Relaxed crystal structures

CoMo3S4 (P-1), relaxed in PBEsol:
{"group": "P-1", "cell": {"a": 6.285, "b": 6.447, "c": 6.41, "alpha": 98.41, "beta": 92.32, "gamma": 97.8}, "sites": [["Mo", "2i", 0.2167, 0.4085, 0.5422], ["Mo", "2i", 0.5396, 0.2054, 0.3964], ["Mo", "2i", 0.4082, 0.5344, 0.2103], ["S", "2i", 0.3518, 0.1421, 0.7187], ["S", "2i", 0.7314, 0.3654, 0.1232], ["S", "2i", 0.1449, 0.7188, 0.3779], ["S", "2i", 0.1942, 0.188, 0.1798], ["Co", "2i", 0.1532, 0.9403, 0.9009]]}

CoAl2Mo8S20 (P-3m1), relaxed in PBEsol:
{"group": "P-3m1", "cell": {"a": 3.189, "c": 62.246}, "sites": [["Co", "1a", 0, 0, 0], ["S", "2d", "1/3", "2/3", 0.0209], ["Al", "2d", "2/3", "1/3", 0.0496], ["S", "2c", 0, 0, 0.0697], ["Mo", "2d", "1/3", "2/3", 0.1487], ["S", "2d", "2/3", "1/3", 0.124], ["S", "2d", "2/3", "1/3", 0.1735], ["Mo", "2d", "2/3", "1/3", 0.2491], ["S", "2d", "1/3", "2/3", 0.2243], ["S", "2d", "1/3", "2/3", 0.2739], ["Mo", "2d", "1/3", "2/3", 0.3494], ["S", "2d", "2/3", "1/3", 0.3247], ["S", "2d", "2/3", "1/3", 0.3742], ["Mo", "2d", "2/3", "1/3", 0.4498], ["S", "2d", "1/3", "2/3", 0.425], ["S", "2d", "1/3", "2/3", 0.4746]]}

CoMo4S8 (P3m1), relaxed in PBEsol:
{"group": "P3m1", "cell": {"a": 3.162, "c": 25.179}, "sites": [["Mo", "1a", 0, 0, 0], ["S", "1b", "1/3", "2/3", 0.0646], ["S", "1b", "1/3", "2/3", 0.9387], ["Co", "1a", 0, 0, 0.1054], ["Mo", "1b", "1/3", "2/3", 0.2529], ["S", "1a", 0, 0, 0.1908], ["S", "1a", 0, 0, 0.3145], ["Mo", "1a", 0, 0, 0.5012], ["S", "1b", "1/3", "2/3", 0.4395], ["S", "1b", "1/3", "2/3", 0.5628], ["Mo", "1b", "1/3", "2/3", 0.7502], ["S", "1a", 0, 0, 0.6886], ["S", "1a", 0, 0, 0.8119]]}

FeMo4S8 (P3m1), relaxed in PBEsol:
{"group": "P3m1", "cell": {"a": 3.157, "c": 25.253}, "sites": [["Mo", "1a", 0, 0, 0], ["S", "1b", "1/3", "2/3", 0.0671], ["S", "1b", "1/3", "2/3", 0.9393], ["Fe", "1a", 0, 0, 0.1054], ["Mo", "1b", "1/3", "2/3", 0.2536], ["S", "1a", 0, 0, 0.1914], ["S", "1a", 0, 0, 0.315], ["Mo", "1a", 0, 0, 0.5013], ["S", "1b", "1/3", "2/3", 0.4398], ["S", "1b", "1/3", "2/3", 0.5628], ["Mo", "1b", "1/3", "2/3", 0.7498], ["S", "1a", 0, 0, 0.6883], ["S", "1a", 0, 0, 0.8113]]}
